Relaxed structures from a DFT study of OH adsorbed on Ir(211)

They can include metastable forms and reference structures, such as a clean host or a free molecule. Learned potentials proposed many of the starting structures, and made any amorphous part.

A slab (HIr72O), relaxed in rev-vdW-DF2 with the first 36 atoms held:
74
Lattice="10.5678 0 0 -2.1136 10.3543 0 0 0 25" pbc="T T F"
Ir 9.511 0.863 6
Ir 7.397 2.589 6
Ir 5.284 4.314 6
Ir 3.17 6.04 6
Ir 1.057 7.766 6
Ir -1.057 9.492 6
Ir 3.523 0 6.788
Ir 1.409 1.726 6.788
Ir -0.705 3.451 6.788
Ir 7.75 5.177 6.788
Ir 5.636 6.903 6.788
Ir 3.523 8.629 6.788
Ir 5.988 0.863 7.575
Ir 3.875 2.589 7.575
Ir 1.761 4.314 7.575
Ir -0.352 6.04 7.575
Ir 8.102 7.766 7.575
Ir 5.988 9.492 7.575
Ir 0 0 8.363
Ir 8.454 1.726 8.363
Ir 6.341 3.451 8.363
Ir 4.227 5.177 8.363
Ir 2.114 6.903 8.363
Ir 0 8.629 8.363
Ir 2.466 0.863 9.151
Ir 0.352 2.589 9.151
Ir 8.806 4.314 9.151
Ir 6.693 6.04 9.151
Ir 4.579 7.766 9.151
Ir 2.466 9.492 9.151
Ir 7.045 0 9.938
Ir 4.932 1.726 9.938
Ir 2.818 3.451 9.938
Ir 0.705 5.177 9.938
Ir -1.409 6.903 9.938
Ir 7.045 8.629 9.938
Ir 9.499 0.839 10.718
Ir 7.384 2.572 10.716
Ir 5.263 4.298 10.718
Ir 3.155 6.019 10.718
Ir 1.041 7.747 10.718
Ir -1.074 9.472 10.718
Ir 1.392 1.701 11.454
Ir 9.842 3.423 11.458
Ir 7.727 5.151 11.458
Ir 5.615 6.881 11.454
Ir 3.502 8.602 11.455
Ir 1.387 10.329 11.455
Ir 5.991 0.866 12.247
Ir 3.901 2.58 12.282
Ir 1.773 4.318 12.256
Ir -0.347 6.047 12.258
Ir 8.103 7.778 12.256
Ir 5.974 9.515 12.282
Ir 0.008 0.004 13.148
Ir 8.457 1.728 13.136
Ir 6.342 3.455 13.136
Ir 4.23 5.186 13.148
Ir 2.115 6.9 13.152
Ir -0.003 8.629 13.152
Ir 2.459 0.847 13.773
Ir 0.339 2.579 13.776
Ir 8.803 4.31 13.78
Ir 6.686 6.026 13.775
Ir 4.566 7.756 13.773
Ir 2.435 9.454 13.768
Ir 4.86 1.69 14.542
Ir 2.753 3.378 14.5
Ir 0.656 5.1 14.502
Ir 9.093 6.84 14.502
Ir 6.986 8.55 14.5
Ir 4.911 10.277 14.542
O 6.165 1.079 16.079
H 6.765 1.813 16.323

A slab (HIr72O), relaxed in rev-vdW-DF2 with the first 36 atoms held:
74
Lattice="10.5678 0 0 -2.1136 10.3543 0 0 0 25" pbc="T T F"
Ir 9.511 0.863 6
Ir 7.397 2.589 6
Ir 5.284 4.314 6
Ir 3.17 6.04 6
Ir 1.057 7.766 6
Ir -1.057 9.492 6
Ir 3.523 0 6.788
Ir 1.409 1.726 6.788
Ir -0.705 3.451 6.788
Ir 7.75 5.177 6.788
Ir 5.636 6.903 6.788
Ir 3.523 8.629 6.788
Ir 5.988 0.863 7.575
Ir 3.875 2.589 7.575
Ir 1.761 4.314 7.575
Ir -0.352 6.04 7.575
Ir 8.102 7.766 7.575
Ir 5.988 9.492 7.575
Ir 0 0 8.363
Ir 8.454 1.726 8.363
Ir 6.341 3.451 8.363
Ir 4.227 5.177 8.363
Ir 2.114 6.903 8.363
Ir 0 8.629 8.363
Ir 2.466 0.863 9.151
Ir 0.352 2.589 9.151
Ir 8.806 4.314 9.151
Ir 6.693 6.04 9.151
Ir 4.579 7.766 9.151
Ir 2.466 9.492 9.151
Ir 7.045 0 9.938
Ir 4.932 1.726 9.938
Ir 2.818 3.451 9.938
Ir 0.705 5.177 9.938
Ir -1.409 6.903 9.938
Ir 7.045 8.629 9.938
Ir 9.499 0.848 10.715
Ir 7.377 2.572 10.717
Ir 5.269 4.293 10.718
Ir 3.156 6.022 10.718
Ir 1.039 7.747 10.718
Ir -1.068 9.468 10.717
Ir 1.389 1.699 11.458
Ir 9.841 3.426 11.458
Ir 7.73 5.157 11.453
Ir 5.617 6.878 11.453
Ir 3.502 8.604 11.453
Ir 1.393 10.33 11.453
Ir 6.017 0.854 12.284
Ir 3.889 2.592 12.257
Ir 1.769 4.323 12.257
Ir -0.352 6.055 12.257
Ir 8.088 7.792 12.284
Ir 5.994 9.498 12.252
Ir 0.003 0.004 13.131
Ir 8.457 1.73 13.131
Ir 6.346 3.462 13.149
Ir 0.009 8.636 13.149
Ir 4.229 5.175 13.153
Ir 2.111 6.904 13.153
Ir 2.453 0.856 13.776
Ir 0.35 2.586 13.779
Ir 8.803 4.3 13.776
Ir 6.683 6.028 13.772
Ir 4.548 7.727 13.765
Ir 2.456 9.479 13.772
Ir 4.869 1.653 14.5
Ir 2.771 3.377 14.5
Ir 0.641 5.116 14.5
Ir 9.1 6.827 14.5
Ir 7.017 8.55 14.549
Ir 4.86 10.311 14.549
O 6.089 9.614 16.119
H 5.592 9.005 16.698

A slab (HIr72O), relaxed in rev-vdW-DF2 with the first 36 atoms held:
74
Lattice="10.5678 0 0 -2.1136 10.3543 0 0 0 25" pbc="T T F"
Ir 9.511 0.863 6
Ir 7.397 2.589 6
Ir 5.284 4.314 6
Ir 3.17 6.04 6
Ir 1.057 7.766 6
Ir -1.057 9.492 6
Ir 3.523 0 6.788
Ir 1.409 1.726 6.788
Ir -0.705 3.451 6.788
Ir 7.75 5.177 6.788
Ir 5.636 6.903 6.788
Ir 3.523 8.629 6.788
Ir 5.988 0.863 7.575
Ir 3.875 2.589 7.575
Ir 1.761 4.314 7.575
Ir -0.352 6.04 7.575
Ir 8.102 7.766 7.575
Ir 5.988 9.492 7.575
Ir 0 0 8.363
Ir 8.454 1.726 8.363
Ir 6.341 3.451 8.363
Ir 4.227 5.177 8.363
Ir 2.114 6.903 8.363
Ir 0 8.629 8.363
Ir 2.466 0.863 9.151
Ir 0.352 2.589 9.151
Ir 8.806 4.314 9.151
Ir 6.693 6.04 9.151
Ir 4.579 7.766 9.151
Ir 2.466 9.492 9.151
Ir 7.045 0 9.938
Ir 4.932 1.726 9.938
Ir 2.818 3.451 9.938
Ir 0.705 5.177 9.938
Ir -1.409 6.903 9.938
Ir 7.045 8.629 9.938
Ir 9.496 0.846 10.716
Ir 7.384 2.571 10.719
Ir 5.269 4.298 10.72
Ir 3.156 6.02 10.716
Ir 1.042 7.739 10.72
Ir -1.079 9.473 10.719
Ir 1.389 1.702 11.452
Ir 9.846 3.428 11.453
Ir 7.729 5.149 11.455
Ir 5.617 6.878 11.455
Ir 3.503 8.604 11.453
Ir 1.383 10.321 11.456
Ir 5.989 0.874 12.253
Ir 3.886 2.592 12.252
Ir 1.759 4.324 12.254
Ir -0.368 6.064 12.291
Ir 8.12 7.762 12.275
Ir 5.997 9.494 12.251
Ir 8.454 1.731 13.149
Ir 6.34 3.453 13.147
Ir 4.231 5.178 13.146
Ir 2.116 6.906 13.148
Ir -0.001 8.631 13.127
Ir 0.003 0.005 13.152
Ir 2.458 0.854 13.774
Ir 0.341 2.562 13.771
Ir 8.798 4.296 13.777
Ir 6.694 6.035 13.779
Ir 4.556 7.748 13.771
Ir 2.457 9.482 13.775
Ir 4.87 1.651 14.502
Ir 2.762 3.379 14.497
Ir 0.683 5.072 14.496
Ir 6.948 8.588 14.493
Ir 4.873 10.28 14.495
Ir 9.104 6.843 14.566
O -0.979 7.231 16.394
H -0.854 8.191 16.534
